Relaxed structures from a DFT study of these cases:
- an O vacancy with added NH near the interface of amorphous HfO2 on amorphous In2O3
- an O vacancy near the interface of amorphous HfO2 on amorphous In2O3

They can include metastable forms and reference structures, such as a clean host or a free molecule. Learned potentials proposed many of the starting structures, and made any amorphous part.

A periodic cell (HHf40In52NO157, charge +3, net moment 1 μB), relaxed in r2SCAN:
251
Lattice="11 0 0 0 11 0 0 0 26.2338" pbc="T T T"
O 10.855 9.458 0.048
Hf 7.679 8.132 0.223
Hf 5.535 5.476 0.327
O 9.485 7.124 0.293
O 5.83 9.47 0.264
O 10.938 4.525 0.485
In 9.756 0.182 0.61
O 1.061 0.765 0.571
In 1.798 5.608 0.578
O 3.838 6.441 0.563
O 7.703 0.858 0.72
O 2.683 3.631 0.989
O 2.7 9.556 1.223
In 0.734 2.777 1.272
In 5.74 0.337 1.4
In 4.36 8.288 1.425
O 3.782 1.235 1.595
O 6.449 7.209 1.663
O 8.631 9.344 1.679
O 9.884 1.924 1.862
In 10.643 8.379 1.938
In 7.936 2.878 2.039
O 5.557 4.603 2.104
O 1.472 7.246 2.132
In 2.133 0.152 2.487
O 6.115 2.014 2.637
In 4.189 3.044 2.699
O 1.098 5.091 2.857
O 8.253 4.761 2.971
O 0.201 10.207 3.101
O 1.389 2.035 3.217
O 5.615 10.151 3.225
In 6.497 5.932 3.448
O 4.26 7.514 3.416
In 7.47 9.162 3.362
In 10.133 5.372 3.569
O 10.018 7.48 3.748
In 10.304 1.431 3.885
In 2.458 6.471 3.9
O 8.278 2.037 4.092
O 3.512 4.495 4.174
O 7.174 7.554 4.53
O 2.686 10.575 4.504
In 6.367 0.958 4.559
O 4.361 1.991 4.638
O 10.487 3.477 4.601
In 1.597 3.633 4.649
In 4.258 9.072 4.86
O 7.928 10.454 4.911
In 0.815 9.613 5.074
O 2.258 8.072 5.341
O 6.442 4.992 5.398
In 8.323 3.595 5.516
O 1.338 5.581 5.606
O 10.735 0.503 5.682
O 9.28 5.484 5.671
In 8.978 7.514 5.672
In 4.828 3.696 5.812
In 3.226 0.873 6.126
O 5.131 10.685 6.142
O 6.71 2.389 6.21
O 1.845 2.57 6.434
O 10.381 8.899 6.479
O 4.653 7.893 6.614
In 9.024 10.572 6.641
In 10.81 4.95 7.033
In 6.047 6.313 7.123
In 2.677 6.74 7.055
O 4.214 5.171 7.239
O 7.602 7.864 7.22
O 9.674 3.1 7.364
In 0.36 1.571 7.532
O 4.235 2.303 7.455
O 1.905 10.86 7.569
In 6.03 1.325 7.838
In 5.78 9.3 7.844
O 7.449 10.747 8.042
O 1.611 5.039 8.167
O 10.174 6.523 8.273
O 10.171 0.074 8.392
In 2.97 3.573 8.493
O 7.329 5.127 8.566
In 0.39 9.218 8.584
O 1.796 7.701 8.679
O 4.757 10.896 8.97
In 8.342 7.112 9.071
O 5.861 7.591 9.078
In 8.709 3.441 9.293
O 1.544 2.123 9.36
In 2.703 0.275 9.54
O 6.673 2.35 9.563
In 0.719 6.058 9.745
O 9.6 8.826 9.719
O 10.451 4.349 9.9
In 8.699 10.787 9.974
In 6.058 4.445 10.125
O 4.063 4.106 10.151
O 1.367 9.971 10.458
O 9.378 1.794 10.617
In 5.676 0.754 10.805
O 6.806 9.989 10.767
In 0.377 2.904 11.052
O 7.937 7.23 11.149
In 5.82 7.971 11.085
O 3.686 0.947 11.278
O 7.836 4.229 11.273
O 1.634 4.746 11.492
O 0.471 7.158 11.49
O 5.713 5.845 11.69
In 9.665 8.257 11.833
In 3.636 5.273 11.894
O 3.679 7.461 11.858
In 1.946 8.646 11.935
O 9.107 10.318 12.08
In 8.318 2.574 12.397
O 6.745 1.199 12.504
O 1.04 1.657 12.74
O 10.236 3.682 12.844
In 7.637 5.783 12.76
In 3.158 2.028 12.923
In 0.204 5.535 12.984
O 5.93 8.713 13.044
O 4.455 3.576 13.076
In 7.28 10.289 13.222
In 10.607 0.044 13.3
O 0.158 9.043 13.337
O 9.433 6.763 13.402
O 3.08 9.203 13.646
O 9.306 1.602 14.028
O 3.82 5.854 14.071
Hf 4.444 7.807 14.088
O 7.247 3.67 14.183
O 1.484 4.129 14.273
O 6.397 6.24 14.456
O 3.822 0.964 14.554
Hf 0.148 2.724 14.601
O 8.626 9.29 14.737
Hf 5.301 4.332 14.759
O 0.695 6.531 14.816
In 2.318 10.498 15.026
O 6.989 0.42 15.137
O 0.57 0.634 15.138
Hf 10.357 8.071 15.172
Hf 2.352 5.61 15.529
Hf 8.016 2.321 15.588
O 5.65 8.53 15.632
O 9.693 3.687 15.695
O 1.064 8.986 15.828
O 3.54 3.888 15.934
Hf 5.15 0.734 16.086
O 3.258 7.43 16.06
O 5.889 2.671 16.182
O 9.001 6.524 16.176
Hf 6.998 6.91 16.378
H 5.147 8.88 16.387
O 9.236 0.915 16.625
O 0.936 2.545 16.597
Hf 8.165 10.175 16.566
O 5.615 5.382 16.664
N 3.623 10.283 16.778
O 9.848 9.072 16.983
Hf 9.311 4.834 17.313
O 1.813 5.165 17.425
Hf 2.239 8.59 17.412
O 3.565 0.641 17.499
Hf 0.143 0.877 17.459
O 7.98 3.302 17.474
O 7.278 8.517 17.511
O 6.381 10.978 17.529
Hf 2.522 3.28 17.632
Hf 6.162 4.014 17.981
O 0.693 7.437 18.14
O 7.536 5.709 18.196
O 1.117 10.27 18.223
O 4.391 3.14 18.52
O 10.611 4.503 18.753
O 8.558 10.27 18.844
O 1.588 1.706 18.904
Hf 10.197 8.713 18.999
O 10.12 1.571 19.078
Hf 6.546 9.739 19.116
O 3.042 9.002 19.335
Hf 1.208 5.872 19.413
Hf 2.853 0.086 19.515
O 5.781 7.929 19.481
O 2.126 3.931 19.643
O 3.16 6.263 19.626
O 8.995 7.344 19.808
O 4.92 10.73 19.919
O 6.029 4.5 20.009
Hf 0.239 2.968 20.151
Hf 7.109 6.465 20.194
Hf 8.947 0.584 20.471
Hf 4.074 3.627 20.515
O 10.477 10.007 20.507
O 7.199 1.799 20.607
O 0.427 7.527 20.632
Hf 4.006 7.668 20.599
O 3.616 1.671 20.849
O 7.183 10.251 21.054
O 0.258 4.958 21.178
O 8.397 5.167 21.223
O 9.583 2.509 21.343
O 1.921 10.732 21.305
O 5.488 6.623 21.549
Hf 5.618 0.771 21.56
Hf 7.455 3.493 21.824
Hf 9.843 6.575 21.856
Hf 0.85 9.108 21.879
O 1.086 2.499 22.001
O 3.186 4.676 21.985
O 7.812 7.596 21.992
O 5.372 2.857 22.118
O 2.756 8.029 22.141
O 9.232 0.182 22.446
O 9.992 8.538 22.72
O 4.244 10.91 22.753
Hf 2.474 1.077 22.868
Hf 8.022 9.569 22.912
Hf 1.293 4.474 23.02
O 6.47 4.76 23.208
O 0.606 6.478 23.213
Hf 10.225 1.803 23.299
Hf 6.514 6.776 23.395
O 6.752 0.312 23.521
O 8.201 2.779 23.503
Hf 4.444 4.388 23.607
O 6.152 8.811 23.649
O 0.786 0.581 23.801
O 3.022 2.803 23.847
O 9.155 6.269 23.896
O 1.154 9.006 23.933
O 10.752 3.676 24.033
O 4.578 6.41 24.019
Hf 2.636 7.289 24.099
O 2.483 5.209 24.512
Hf 5.024 10.29 24.548
Hf 10.448 7.846 24.738
O 8.561 9.022 24.838
O 3.121 0.394 24.902
O 9.364 1.167 25.047
O 3.531 8.884 25.007
Hf 7.421 1.784 25.101
In 9.377 4.749 25.356
O 6.88 6.538 25.447
O 4.977 3.871 25.51
O 5.478 1.118 25.583
Hf 1.788 10.061 25.636
O 1.239 7.283 25.668
In 3.582 2.222 25.879
O 7.819 3.591 26.19

A periodic cell (HHf40In52NO157, charge +3, net moment 1 μB), relaxed in r2SCAN:
251
Lattice="11 0 0 0 11 0 0 0 26.2338" pbc="T T T"
O 10.86 9.471 0.025
Hf 7.692 8.137 0.22
O 5.827 9.471 0.249
O 9.501 7.143 0.293
Hf 5.568 5.47 0.351
O 10.969 4.543 0.467
In 1.828 5.623 0.525
In 9.773 0.194 0.613
O 1.064 0.778 0.56
O 3.873 6.438 0.56
O 7.709 0.871 0.723
O 2.698 3.641 0.975
O 2.71 9.568 1.181
In 0.749 2.798 1.285
In 5.74 0.337 1.392
In 4.362 8.293 1.419
O 3.784 1.24 1.58
O 6.472 7.196 1.657
O 8.635 9.354 1.673
O 9.895 1.938 1.862
In 10.652 8.365 1.918
In 7.938 2.874 2.047
O 5.568 4.593 2.123
O 1.467 7.197 2.109
In 2.135 0.145 2.467
O 6.114 2.007 2.64
In 4.187 3.035 2.705
O 1.093 5.06 2.872
O 8.266 4.761 2.967
O 0.208 10.194 3.081
O 1.4 2.031 3.219
O 5.619 10.146 3.217
O 4.255 7.518 3.407
In 7.478 9.165 3.36
In 6.515 5.925 3.456
In 10.139 5.372 3.587
O 10.029 7.484 3.748
In 10.31 1.43 3.887
In 2.457 6.457 3.89
O 8.28 2.031 4.092
O 3.511 4.488 4.181
O 7.179 7.554 4.525
O 2.68 10.569 4.501
In 6.364 0.952 4.56
O 4.36 1.983 4.645
O 10.486 3.466 4.611
In 1.595 3.625 4.666
In 4.252 9.064 4.863
O 7.92 10.45 4.92
In 0.807 9.596 5.06
O 2.257 8.06 5.328
O 6.446 4.983 5.404
In 8.331 3.581 5.529
O 1.33 5.574 5.615
O 10.734 0.49 5.68
O 9.283 5.478 5.678
In 8.977 7.509 5.676
In 4.829 3.689 5.819
In 3.22 0.86 6.136
O 6.713 2.375 6.214
O 5.123 10.672 6.151
O 1.842 2.555 6.443
O 10.379 8.892 6.48
O 4.645 7.884 6.628
In 9.019 10.562 6.648
In 10.803 4.953 7.059
In 6.047 6.305 7.128
In 2.67 6.731 7.053
O 4.215 5.163 7.25
O 7.596 7.858 7.212
O 9.673 3.092 7.369
In 0.361 1.557 7.542
O 4.233 2.299 7.458
O 1.901 10.853 7.595
In 6.025 1.316 7.843
In 5.772 9.289 7.857
O 7.44 10.734 8.057
O 1.616 5.034 8.179
O 10.145 6.514 8.304
O 10.161 0.068 8.398
In 2.975 3.567 8.515
O 7.316 5.115 8.572
In 0.374 9.218 8.6
O 1.769 7.7 8.66
O 4.746 10.893 8.984
In 8.3 7.118 9.092
O 5.912 7.593 9.103
In 8.711 3.44 9.297
O 1.554 2.106 9.377
In 2.688 0.246 9.578
O 6.671 2.337 9.568
O 9.574 8.826 9.724
In 0.722 6.064 9.753
O 10.468 4.33 9.888
In 8.676 10.781 9.986
In 6.051 4.434 10.136
O 4.063 4.065 10.189
O 1.347 9.951 10.512
O 9.378 1.777 10.616
In 5.663 0.756 10.809
O 6.783 9.983 10.821
In 0.39 2.898 11.055
In 5.748 7.956 11.128
O 7.91 7.233 11.185
O 3.678 0.889 11.333
O 7.846 4.226 11.261
O 1.636 4.747 11.495
O 0.446 7.156 11.502
O 3.642 7.429 11.614
O 5.71 5.816 11.723
In 9.651 8.25 11.829
In 3.634 5.29 11.918
In 1.98 8.598 11.971
O 9.096 10.299 12.099
In 8.328 2.568 12.386
O 6.734 1.22 12.503
O 1.047 1.642 12.753
O 10.239 3.661 12.829
In 7.629 5.763 12.768
In 3.163 1.99 12.971
In 0.198 5.508 12.967
O 4.412 3.569 13.133
O 5.872 8.732 13.1
In 7.24 10.303 13.219
In 10.632 0.035 13.255
O 9.424 6.762 13.421
O 0.159 9.03 13.392
O 3.079 9.013 13.754
O 9.32 1.583 14.011
O 3.858 5.894 14.129
O 7.236 3.691 14.158
O 1.462 4.095 14.271
Hf 4.617 7.795 14.363
O 6.437 6.241 14.483
O 3.742 0.883 14.627
Hf 0.15 2.671 14.614
O 0.709 6.553 14.746
O 8.538 9.22 14.74
Hf 5.295 4.356 14.787
O 0.579 0.514 15.137
O 6.951 0.481 15.15
Hf 10.281 8.002 15.111
In 2.309 10.368 15.076
Hf 2.309 5.552 15.543
Hf 7.992 2.333 15.557
O 9.709 3.699 15.648
O 5.763 8.377 15.88
O 1.093 8.778 15.948
O 3.533 3.89 15.95
Hf 5 0.849 16.214
O 5.898 2.706 16.216
O 9.094 6.561 16.195
O 3.172 7.328 16.204
Hf 7.027 6.942 16.431
Hf 8.107 10.233 16.489
O 9.192 0.951 16.586
O 0.912 2.45 16.594
O 5.649 5.405 16.679
H 4.617 9.347 16.734
N 3.699 9.827 16.667
O 10.065 9.409 16.84
Hf 9.36 4.818 17.276
Hf 0.11 0.794 17.446
O 8.011 3.319 17.438
O 1.624 5.084 17.364
O 6.237 10.77 17.428
O 3.636 1.231 17.618
O 7.744 8.475 17.648
Hf 2.535 3.202 17.664
Hf 2.281 8.374 17.703
Hf 6.223 4.075 18.009
O 1.395 10.328 18.05
O 7.588 5.715 18.222
O 0.462 7.447 18.167
O 4.391 3.473 18.564
O 10.533 4.474 18.809
Hf 9.886 8.677 18.829
O 8.477 10.432 18.778
O 1.501 1.738 18.955
O 10.092 1.564 19.065
Hf 6.551 9.731 19.114
O 2.939 6.645 19.222
Hf 2.918 0.215 19.409
Hf 1.078 5.845 19.404
O 5.8 7.905 19.388
O 3.201 9.159 19.381
O 2.135 3.998 19.648
O 8.994 7.278 19.89
O 5.005 10.86 19.854
O 6.121 4.498 20.079
Hf 0.219 2.953 20.158
Hf 7.118 6.439 20.232
O 10.435 9.907 20.304
Hf 8.937 0.61 20.45
Hf 4.097 3.639 20.548
Hf 3.98 7.661 20.534
O 7.209 1.815 20.605
O 0.468 7.435 20.703
O 3.618 1.714 20.827
O 7.194 10.239 21.044
O 0.247 4.922 21.206
O 1.883 10.78 21.226
O 8.423 5.158 21.263
O 9.576 2.498 21.353
O 5.452 6.662 21.5
Hf 5.642 0.785 21.561
Hf 7.46 3.506 21.832
Hf 0.819 9.125 21.768
O 3.213 4.787 21.942
Hf 9.865 6.555 21.879
O 1.085 2.494 21.998
O 7.79 7.587 22.017
O 5.377 2.855 22.145
O 2.755 8.047 22.06
O 9.306 0.138 22.399
O 9.994 8.536 22.681
O 4.245 10.913 22.716
Hf 2.461 1.062 22.828
Hf 8.038 9.565 22.899
Hf 1.308 4.449 23.025
O 6.45 4.797 23.183
O 0.626 6.452 23.243
Hf 10.227 1.792 23.301
Hf 6.472 6.81 23.402
O 6.772 0.328 23.499
O 8.209 2.797 23.519
Hf 4.438 4.412 23.613
O 6.148 8.84 23.631
O 0.798 0.594 23.819
O 3.004 2.832 23.791
O 9.191 6.275 23.92
O 1.149 9.024 23.855
O 10.768 3.661 24.037
O 4.547 6.446 23.971
Hf 2.613 7.31 24.033
O 2.498 5.219 24.514
Hf 5.018 10.303 24.529
Hf 10.463 7.858 24.717
O 8.564 9.015 24.82
O 3.127 0.418 24.873
O 3.521 8.906 24.944
O 9.354 1.138 25.029
Hf 7.424 1.788 25.102
In 9.395 4.745 25.356
O 6.87 6.555 25.432
O 4.983 3.887 25.502
O 5.482 1.127 25.57
O 1.272 7.34 25.649
Hf 1.782 10.069 25.586
In 3.578 2.232 25.859
O 7.823 3.602 26.195

A periodic cell (HHf40In52NO157, charge +3, net moment 1 μB), relaxed in r2SCAN:
251
Lattice="11 0 0 0 11 0 0 0 26.2338" pbc="T T T"
O 10.872 9.459 0.013
Hf 7.716 8.116 0.194
Hf 5.603 5.437 0.326
O 9.523 7.137 0.293
O 5.845 9.458 0.264
O 10.973 4.533 0.455
In 1.849 5.59 0.463
In 9.79 0.186 0.622
O 1.062 0.765 0.569
O 3.901 6.393 0.563
O 7.717 0.872 0.739
O 2.703 3.617 0.984
O 2.705 9.538 1.191
In 0.746 2.79 1.28
In 5.741 0.327 1.392
In 4.362 8.266 1.369
O 3.784 1.221 1.589
O 6.499 7.171 1.64
O 8.642 9.35 1.658
O 9.894 1.942 1.883
In 10.66 8.34 1.883
In 7.929 2.858 2.049
O 5.602 4.563 2.107
O 1.461 7.136 2.074
In 2.126 0.128 2.46
O 6.114 1.987 2.66
In 4.2 3.026 2.69
O 1.078 5.011 2.886
O 8.24 4.701 3.109
O 0.208 10.159 3.064
O 1.378 2.012 3.226
O 5.601 10.158 3.24
In 7.461 9.18 3.321
In 6.461 5.941 3.446
O 4.28 7.503 3.382
In 10.143 5.364 3.597
O 10.03 7.471 3.726
In 2.473 6.442 3.839
In 10.307 1.445 3.91
O 8.276 2.004 4.116
O 3.528 4.498 4.157
O 7.141 7.576 4.496
O 2.659 10.57 4.513
In 6.35 0.949 4.583
In 1.617 3.614 4.632
O 4.338 1.995 4.653
O 10.488 3.477 4.689
In 4.248 9.074 4.833
O 7.888 10.415 4.934
In 0.78 9.566 5.035
O 2.255 8.048 5.268
O 6.417 5.02 5.412
In 8.279 3.636 5.462
O 1.35 5.568 5.6
In 8.933 7.532 5.609
O 10.714 0.459 5.683
O 9.288 5.512 5.717
In 4.813 3.704 5.821
In 3.19 0.871 6.141
O 6.692 2.407 6.221
O 5.09 10.694 6.171
O 1.812 2.563 6.426
O 10.364 8.857 6.486
O 4.621 7.915 6.624
In 8.991 10.534 6.654
In 10.838 4.877 6.985
In 2.657 6.738 6.995
In 6.023 6.338 7.135
O 4.189 5.188 7.242
O 7.621 7.835 7.205
O 9.66 3.112 7.419
In 0.32 1.579 7.526
O 4.203 2.325 7.465
O 1.871 10.905 7.636
In 6.004 1.365 7.872
In 5.693 9.345 7.878
O 7.396 10.752 8.061
O 1.582 5.01 8.174
O 10.108 0.101 8.394
In 2.987 3.599 8.546
O 10.061 6.21 8.516
O 1.636 7.682 8.533
O 7.253 5.154 8.607
In 0.392 9.32 8.597
O 4.696 10.96 9.02
In 8.21 7.16 9.131
O 5.918 7.656 9.1
In 8.645 3.508 9.298
O 1.474 2.187 9.369
In 2.657 0.362 9.625
O 6.62 2.391 9.597
O 9.56 8.814 9.656
In 0.887 6.08 9.795
O 10.353 4.513 9.996
In 8.616 10.799 9.965
O 4.011 4.193 10.214
In 6.001 4.491 10.195
O 1.35 9.985 10.456
O 9.346 1.866 10.591
O 6.688 10.024 10.835
In 5.586 0.825 10.865
In 0.328 2.889 11.064
In 5.651 8.02 11.145
O 7.871 7.324 11.205
O 3.522 7.429 11.241
O 3.609 1.137 11.347
O 7.801 4.296 11.296
O 1.621 4.754 11.502
O 0.447 7.182 11.473
O 5.687 5.92 11.749
In 9.661 8.273 11.798
In 1.985 8.628 11.912
In 3.625 5.422 11.996
O 9.066 10.308 12.009
In 8.277 2.628 12.411
O 6.734 1.232 12.503
O 0.957 1.598 12.73
O 10.232 3.676 12.813
In 7.599 5.874 12.778
In 0.143 5.531 12.921
In 3.041 2.204 13.054
O 4.417 3.715 13.158
O 5.876 8.717 13.152
In 7.233 10.309 13.208
O 0.221 9.053 13.317
In 10.492 10.997 13.314
O 9.439 6.814 13.402
O 3.171 9.097 13.561
O 9.268 1.59 13.99
O 7.227 3.608 14.168
O 1.587 3.921 14.198
O 3.838 6.137 14.193
O 3.606 0.987 14.644
Hf 0.12 2.631 14.6
O 6.541 6.141 14.58
Hf 4.661 8.095 14.628
O 8.757 9.36 14.633
O 0.699 6.403 14.734
Hf 5.372 4.34 14.835
In 2.224 10.385 14.863
O 6.904 0.404 15.141
O 0.497 0.518 15.131
Hf 10.424 8.045 15.118
Hf 2.33 5.426 15.467
Hf 7.946 2.251 15.589
O 9.707 3.664 15.62
O 1.286 8.699 15.722
O 6.253 8.486 15.849
O 3.574 3.866 15.931
N 3.979 9.666 16.04
Hf 4.941 0.652 16.194
O 5.913 2.675 16.228
O 9.206 6.544 16.231
Hf 7.17 6.863 16.478
Hf 8.08 10.1 16.465
O 9.144 0.863 16.569
O 0.898 2.444 16.584
O 3.48 7.037 16.572
O 5.671 5.412 16.765
O 10.06 9.36 16.848
H 4.088 6.514 17.124
Hf 9.424 4.753 17.278
O 1.699 5.057 17.349
Hf 0.079 0.785 17.406
O 8.062 3.257 17.449
Hf 2.251 8.551 17.457
O 6.252 10.738 17.476
O 3.669 1.192 17.637
Hf 2.569 3.123 17.668
O 7.859 8.384 17.769
O 1.511 10.411 17.868
Hf 6.267 4.003 18.021
O 7.678 5.627 18.244
O 0.645 7.497 18.159
O 4.407 3.481 18.547
O 10.607 4.456 18.802
Hf 9.897 8.632 18.795
O 8.497 10.398 18.793
O 1.498 1.682 18.947
O 10.082 1.567 19.041
Hf 6.582 9.683 19.121
O 3.189 9.071 19.222
Hf 2.946 0.176 19.386
Hf 1.203 5.829 19.385
O 5.846 7.837 19.355
O 3.149 6.313 19.52
O 2.141 3.905 19.639
O 9.085 7.193 19.906
O 4.984 10.727 19.913
Hf 0.24 2.928 20.143
O 6.159 4.46 20.085
Hf 7.17 6.401 20.221
O 10.506 9.881 20.243
Hf 8.953 0.588 20.431
Hf 4.109 3.661 20.527
Hf 4.043 7.672 20.52
O 7.22 1.786 20.597
O 0.546 7.392 20.69
O 3.68 1.702 20.777
O 7.211 10.222 21.051
O 0.295 4.892 21.2
O 1.937 10.745 21.208
O 8.448 5.123 21.288
O 9.592 2.472 21.354
Hf 5.645 0.767 21.544
O 5.496 6.644 21.502
Hf 0.857 9.089 21.733
Hf 7.475 3.476 21.834
Hf 9.921 6.514 21.847
O 1.102 2.451 21.997
O 3.213 4.714 21.985
O 7.82 7.573 21.998
O 5.39 2.841 22.15
O 2.81 8.057 22.059
O 9.343 0.1 22.377
O 10.033 8.503 22.651
O 4.267 10.913 22.733
Hf 2.473 1.036 22.826
Hf 8.067 9.537 22.881
Hf 1.334 4.415 23.021
O 6.479 4.766 23.201
O 0.668 6.427 23.237
Hf 10.246 1.758 23.292
Hf 6.496 6.785 23.376
O 6.799 0.309 23.512
O 8.236 2.781 23.532
Hf 4.466 4.367 23.61
O 6.177 8.815 23.643
O 0.82 0.563 23.824
O 3.018 2.789 23.813
O 1.179 9.001 23.835
O 9.23 6.251 23.911
O 10.794 3.618 24.039
O 4.572 6.407 23.968
Hf 2.646 7.287 24.006
O 2.513 5.194 24.527
Hf 5.04 10.283 24.526
Hf 10.49 7.833 24.69
O 8.6 8.987 24.801
O 3.141 0.377 24.888
O 9.365 1.105 25.029
O 3.55 8.869 24.958
Hf 7.437 1.755 25.095
In 9.404 4.698 25.317
O 6.898 6.533 25.417
O 4.994 3.848 25.509
O 5.493 1.101 25.577
O 1.302 7.343 25.637
Hf 1.793 10.029 25.573
In 3.577 2.2 25.86
O 7.828 3.595 26.208

A periodic cell (HHf40In52NO157, charge +4), relaxed in r2SCAN:
251
Lattice="11 0 0 0 11 0 0 0 26.2338" pbc="T T T"
O 10.863 9.457 0.027
Hf 7.691 8.121 0.217
Hf 5.618 5.422 0.345
O 9.495 7.098 0.26
O 5.826 9.445 0.263
O 10.992 4.543 0.459
In 1.85 5.626 0.498
O 3.917 6.398 0.516
In 9.791 0.197 0.628
O 1.061 0.777 0.59
O 7.711 0.874 0.746
O 2.71 3.644 0.995
O 2.739 9.579 1.167
In 5.734 0.312 1.409
In 0.761 2.835 1.378
In 4.341 8.247 1.396
O 3.784 1.236 1.599
O 6.508 7.141 1.645
O 8.66 9.325 1.659
O 9.901 1.943 1.89
In 10.707 8.314 1.902
In 7.931 2.844 2.065
O 5.58 4.555 2.126
O 1.464 7.116 2.075
In 2.139 0.117 2.478
O 6.116 1.973 2.673
In 4.195 3.02 2.721
O 1.018 4.803 2.942
O 8.226 4.683 3.105
O 0.216 10.15 3.087
O 5.628 10.118 3.232
O 1.39 1.954 3.274
In 7.502 9.149 3.339
O 4.275 7.448 3.383
In 6.45 5.928 3.468
In 10.125 5.338 3.609
O 10.018 7.447 3.729
In 2.411 6.403 3.817
In 10.306 1.372 3.906
O 8.28 1.969 4.106
O 3.504 4.472 4.184
O 7.154 7.555 4.517
O 2.697 10.525 4.513
In 6.358 0.908 4.583
O 4.352 1.966 4.66
O 10.453 3.402 4.705
In 1.589 3.575 4.678
In 4.266 9.014 4.835
O 7.937 10.406 4.927
In 0.816 9.549 5.056
O 2.266 8.007 5.28
O 6.416 4.99 5.42
In 8.291 3.597 5.469
O 1.321 5.549 5.604
In 8.956 7.507 5.645
O 10.755 0.445 5.699
O 9.273 5.477 5.695
In 4.817 3.673 5.829
In 3.229 0.83 6.137
O 5.138 10.653 6.149
O 6.71 2.379 6.208
O 1.861 2.541 6.46
O 10.389 8.846 6.49
O 4.641 7.871 6.627
In 9.034 10.526 6.654
In 10.806 4.918 7.027
In 2.665 6.704 7.006
In 6.041 6.299 7.139
O 7.606 7.856 7.206
O 4.2 5.149 7.262
O 9.691 3.087 7.414
In 0.36 1.56 7.541
O 4.237 2.277 7.475
O 1.913 10.849 7.611
In 6.046 1.323 7.85
In 5.78 9.292 7.834
O 7.457 10.736 8.061
O 1.591 5.005 8.182
O 10.173 0.068 8.401
O 10.116 6.406 8.368
In 2.99 3.569 8.515
O 7.303 5.13 8.589
O 1.726 7.673 8.598
In 0.412 9.259 8.601
O 4.776 10.89 8.993
In 8.28 7.142 9.105
O 5.944 7.613 9.104
In 8.701 3.468 9.293
O 1.55 2.121 9.382
In 2.72 0.272 9.57
O 6.682 2.352 9.576
O 9.599 8.815 9.708
In 0.769 6.075 9.764
O 10.429 4.4 9.965
In 8.702 10.788 9.971
O 4.067 4.075 10.198
In 6.053 4.45 10.162
O 1.386 9.96 10.488
O 9.4 1.811 10.609
In 5.685 0.772 10.811
O 6.815 10.003 10.846
In 0.395 2.907 11.05
In 5.741 7.969 11.128
O 7.915 7.267 11.202
O 3.699 0.92 11.321
O 7.848 4.258 11.27
O 3.618 7.425 11.417
O 1.637 4.754 11.492
O 0.477 7.176 11.504
O 5.716 5.837 11.76
In 9.684 8.263 11.826
In 3.632 5.327 11.899
In 2.017 8.611 11.946
O 9.155 10.324 12.064
In 8.341 2.595 12.372
O 6.76 1.237 12.508
O 1.056 1.677 12.756
O 10.248 3.689 12.824
In 7.647 5.803 12.789
In 3.167 2.026 12.944
In 0.196 5.542 12.967
O 4.404 3.608 13.138
O 5.907 8.739 13.103
In 7.295 10.293 13.157
In 10.637 0.06 13.281
O 9.444 6.796 13.425
O 0.216 9.071 13.389
O 3.166 8.998 13.691
O 9.335 1.625 14.01
O 3.871 5.957 14.104
O 7.25 3.756 14.153
O 1.471 4.156 14.28
Hf 4.696 7.832 14.426
O 6.433 6.3 14.522
O 3.752 0.884 14.575
Hf 0.176 2.716 14.606
O 0.718 6.595 14.741
O 8.62 9.31 14.715
Hf 5.302 4.414 14.76
In 2.304 10.323 14.978
O 6.976 0.481 15.096
O 0.612 0.56 15.139
Hf 10.348 8.087 15.157
Hf 8.035 2.382 15.538
Hf 2.338 5.669 15.51
O 9.71 3.727 15.657
O 5.804 8.469 15.932
O 1.127 8.855 15.927
Hf 5.156 0.828 16.018
O 3.526 3.962 15.952
O 5.876 2.707 16.137
O 9.08 6.601 16.217
O 3.247 7.415 16.22
Hf 7.024 6.972 16.489
Hf 8.13 10.248 16.501
O 9.197 0.988 16.588
O 0.924 2.497 16.581
O 5.618 5.408 16.689
N 3.613 10.149 16.752
O 10.017 9.448 16.889
H 4.479 9.636 16.964
Hf 9.328 4.85 17.29
O 1.623 5.183 17.338
Hf 0.133 0.786 17.422
O 7.964 3.339 17.418
O 6.28 10.838 17.42
O 3.65 0.438 17.463
Hf 2.456 3.361 17.61
Hf 2.19 8.432 17.657
O 7.747 8.503 17.683
Hf 6.144 4.022 17.974
O 0.433 7.458 18.146
O 7.553 5.701 18.22
O 1.259 10.29 18.203
O 4.355 3.107 18.487
O 10.553 4.461 18.773
O 8.475 10.469 18.801
O 1.64 1.754 18.862
Hf 9.881 8.716 18.864
O 10.186 1.529 19.084
Hf 6.545 9.775 19.118
O 2.919 6.622 19.245
O 3.187 9.147 19.344
Hf 1.049 5.886 19.411
O 5.794 7.939 19.372
Hf 2.867 0.172 19.534
O 2.14 4.04 19.612
O 8.973 7.276 19.873
O 4.982 10.86 19.892
O 5.967 4.511 19.981
Hf 0.251 2.952 20.156
Hf 7.085 6.449 20.2
O 10.38 9.912 20.384
Hf 8.954 0.621 20.475
Hf 4.066 3.584 20.504
Hf 3.967 7.667 20.509
O 7.21 1.818 20.621
O 0.42 7.447 20.681
O 3.573 1.683 20.898
O 7.191 10.249 21.055
O 0.223 4.919 21.188
O 8.367 5.145 21.216
O 9.596 2.505 21.345
O 1.842 10.762 21.273
O 5.441 6.664 21.472
Hf 5.648 0.777 21.597
Hf 0.786 9.103 21.796
Hf 7.448 3.495 21.856
O 3.197 4.725 21.916
Hf 9.817 6.548 21.868
O 1.093 2.496 21.994
O 7.775 7.583 22.001
O 2.733 8.046 22.037
O 5.37 2.857 22.117
O 9.284 0.159 22.436
O 9.969 8.523 22.69
O 4.236 10.901 22.738
Hf 2.467 1.07 22.871
Hf 8.03 9.566 22.906
Hf 1.293 4.458 23.015
O 6.434 4.797 23.169
O 0.625 6.47 23.209
Hf 10.223 1.802 23.323
Hf 6.447 6.814 23.381
O 6.759 0.337 23.513
O 8.201 2.798 23.528
Hf 4.421 4.41 23.588
O 6.147 8.844 23.633
O 3 2.828 23.813
O 0.792 0.618 23.856
O 9.188 6.259 23.895
O 4.522 6.452 23.911
O 1.137 9.039 23.857
O 10.755 3.681 24.029
Hf 2.609 7.321 24.011
O 2.491 5.225 24.491
Hf 5.016 10.297 24.549
Hf 10.451 7.856 24.71
O 8.564 9.015 24.823
O 3.13 0.422 24.893
O 3.512 8.904 24.941
O 9.348 1.163 25.057
Hf 7.417 1.8 25.129
In 9.399 4.774 25.382
O 6.86 6.553 25.402
O 4.993 3.869 25.473
O 5.485 1.113 25.598
O 1.263 7.331 25.623
Hf 1.775 10.079 25.597
In 3.578 2.236 25.88
O 7.804 3.633 26.222
